Relaxed surfaces of BiSc3S6 (P21/m)

Miller indices refer to the conventional cell with roughly a = 10.8 Å, b = 3.8 Å, c = 10.9 Å, beta = 109.6°. A slab's termination, or an adsorbate's site, needn't be the most stable one. Unless it was free, the lattice is the bulk crystal's, which may come from another functional.

A (10-1) slab (4 Bi, 24 S and 12 Sc atoms), relaxed in r2SCAN:
40
Lattice="3.8133 0 0 0 12.4632 0 0 0 31.6942" pbc="T T F"
S 2.86 9.018 7.106
S 0.953 12.114 7.796
Sc 0.953 7.651 8.141
S 2.86 5.96 8.484
Bi 2.86 1.437 8.56
Sc 2.86 10.475 9.051
S 0.953 3.159 9.886
S 0.953 9.198 10.085
Sc 2.86 4.865 10.675
S 2.86 0.221 10.824
S 0.953 6.132 11.841
Sc 0.953 1.648 12.015
S 2.86 3.196 12.744
S 2.86 10.001 12.754
Sc 0.953 8.475 13.126
S 0.953 0.396 14.322
Bi 0.953 4.919 14.444
S 2.86 6.907 14.54
Sc 2.86 11.18 14.967
S 0.953 9.493 15.549
S 2.86 3.202 16.145
Sc 0.953 1.514 16.727
S 0.953 5.787 17.154
Bi 2.86 7.775 17.25
S 2.86 12.298 17.373
Sc 2.86 4.22 18.568
S 0.953 2.694 18.94
S 0.953 9.499 18.951
Sc 2.86 11.046 19.68
S 2.86 6.562 19.853
S 0.953 0.01 20.87
Sc 0.953 7.829 21.019
S 2.86 3.497 21.609
S 2.86 9.536 21.808
Sc 0.953 2.219 22.644
Bi 0.953 11.257 23.135
S 0.953 6.735 23.21
Sc 2.86 5.044 23.554
S 2.86 0.58 23.898
S 0.953 3.677 24.588

A (20-1) slab (4 Bi, 24 S and 12 Sc atoms), relaxed in r2SCAN with the first 18 atoms held:
40
Lattice="3.8133 0 0 0 20.7836 0 0 0 24.2192" pbc="T T F"
S 2.86 1.987 10.264
Sc 2.86 20.151 10.29
S 0.953 12.17 10.369
Sc 0.953 3.65 10.708
S 2.86 9.435 10.654
S 2.86 5.405 10.755
S 2.86 15.497 10.919
S 0.953 18.844 11.292
Bi 0.953 7.619 11.469
Bi 2.86 11.389 12.75
S 2.86 0.164 12.927
S 0.953 3.51 13.3
S 0.953 13.602 13.465
Sc 2.86 15.357 13.511
S 0.953 9.572 13.565
S 2.86 6.838 13.851
Sc 0.953 19.64 13.929
S 0.953 17.02 13.955
S 2.86 11.336 7.554
Bi 2.86 1.791 7.68
S 0.953 0.013 8.003
S 0.953 4.22 8.013
S 0.953 14.809 8.009
Sc 2.86 5.942 8.363
S 0.953 7.617 8.354
S 2.86 18.208 8.593
Sc 0.953 10.323 8.718
Sc 2.86 13.586 9.057
Sc 0.953 16.845 9.552
Sc 2.86 2.162 14.667
Sc 0.953 5.422 15.162
Sc 2.86 8.684 15.501
S 0.953 0.799 15.626
S 2.86 11.391 15.865
Sc 0.953 13.066 15.856
S 2.86 4.198 16.21
S 2.86 14.788 16.206
S 2.86 18.994 16.216
Bi 0.953 17.216 16.539
S 0.953 7.672 16.666

A (30-1) slab (6 Bi, 36 S and 18 Sc atoms), relaxed in r2SCAN with the first 20 atoms held:
60
Lattice="3.8133 0 0 0 30.7477 0 0 0 24.9088" pbc="T T F"
S 2.86 7.949 11.046
S 2.86 20.232 11.033
S 0.953 4.577 11.077
S 2.86 1.216 11.287
S 2.86 16.279 11.826
S 2.86 12.828 11.932
Sc 0.953 14.543 12.083
Bi 0.953 18.583 12.148
Sc 0.953 6.846 12.411
Sc 2.86 10.252 12.409
Sc 0.953 0.101 12.499
Sc 2.86 3.507 12.498
Bi 2.86 22.517 12.761
Sc 2.86 26.558 12.826
S 0.953 28.273 12.976
S 0.953 24.821 13.083
S 0.953 9.137 13.622
S 2.86 5.776 13.831
S 0.953 2.404 13.863
S 0.953 20.869 13.876
S 2.86 9.674 7.5
S 2.86 28.654 7.537
S 0.953 25.133 7.635
S 2.86 21.698 7.798
S 2.86 5.776 7.982
S 2.86 2.38 8.129
Sc 0.953 4.105 8.511
Bi 0.953 8.138 8.612
Sc 0.953 27.431 8.715
Sc 2.86 24.136 8.897
Sc 2.86 30.709 8.977
S 0.953 18.02 9.091
Sc 0.953 20.836 9.091
Bi 2.86 12.055 9.298
S 0.953 14.552 9.277
Sc 2.86 16.348 9.367
S 0.953 29.638 10.152
S 0.953 10.489 10.324
S 2.86 26.37 10.357
S 0.953 22.956 10.482
S 2.86 18.145 14.427
S 0.953 14.731 14.552
S 2.86 30.612 14.585
S 2.86 11.463 14.757
Sc 0.953 24.753 15.542
S 2.86 26.549 15.632
Bi 0.953 29.045 15.61
Sc 2.86 20.264 15.818
S 2.86 23.08 15.818
Sc 0.953 10.391 15.932
Sc 0.953 16.965 16.012
Sc 2.86 13.669 16.194
Bi 2.86 2.215 16.297
Sc 2.86 6.248 16.398
S 0.953 7.973 16.78
S 0.953 4.577 16.927
S 0.953 19.403 17.111
S 2.86 15.967 17.274
S 0.953 0.679 17.408
S 0.953 12.447 17.372

A (100) slab (4 Bi, 24 S and 12 Sc atoms), relaxed in r2SCAN with the first 21 atoms held:
40
Lattice="3.8133 0 0 0 10.8819 0 0 0 34.3777" pbc="T T F"
S 2.86 9.402 12.319
Sc 2.86 1.143 12.848
S 0.953 6.227 13.459
Sc 0.953 8.81 13.971
S 0.953 0.489 14.36
S 2.86 3.123 14.763
Sc 2.86 5.685 15.152
S 2.86 8.267 15.664
Sc 0.953 2.47 16.275
S 0.953 5.093 16.804
S 0.953 0.194 17.574
Sc 2.86 9.407 17.996
S 2.86 2.844 18.386
S 0.953 7.852 18.81
Bi 2.86 5.571 19.265
Bi 0.953 1.654 19.982
S 2.86 10.255 20.436
S 0.953 4.381 20.861
Sc 0.953 8.7 21.251
S 2.86 7.031 21.673
S 2.86 2.132 22.442
S 0.953 7.328 7.217
Sc 2.86 5.925 8.02
S 2.86 10.342 7.993
S 0.953 4.174 8.526
Bi 2.86 2.049 9.332
Bi 0.953 9.12 9.321
S 2.86 6.697 10.32
S 0.953 0.783 10.764
Sc 0.953 5.176 11.111
S 2.86 3.495 11.583
Sc 2.86 4.676 22.941
S 0.953 9.814 23.61
Sc 0.953 1.445 24.186
S 0.953 4.104 24.608
S 2.86 6.899 24.565
Sc 2.86 9.429 25.408
S 2.86 0.992 25.799
Sc 0.953 6.365 25.876
S 0.953 8.516 26.961
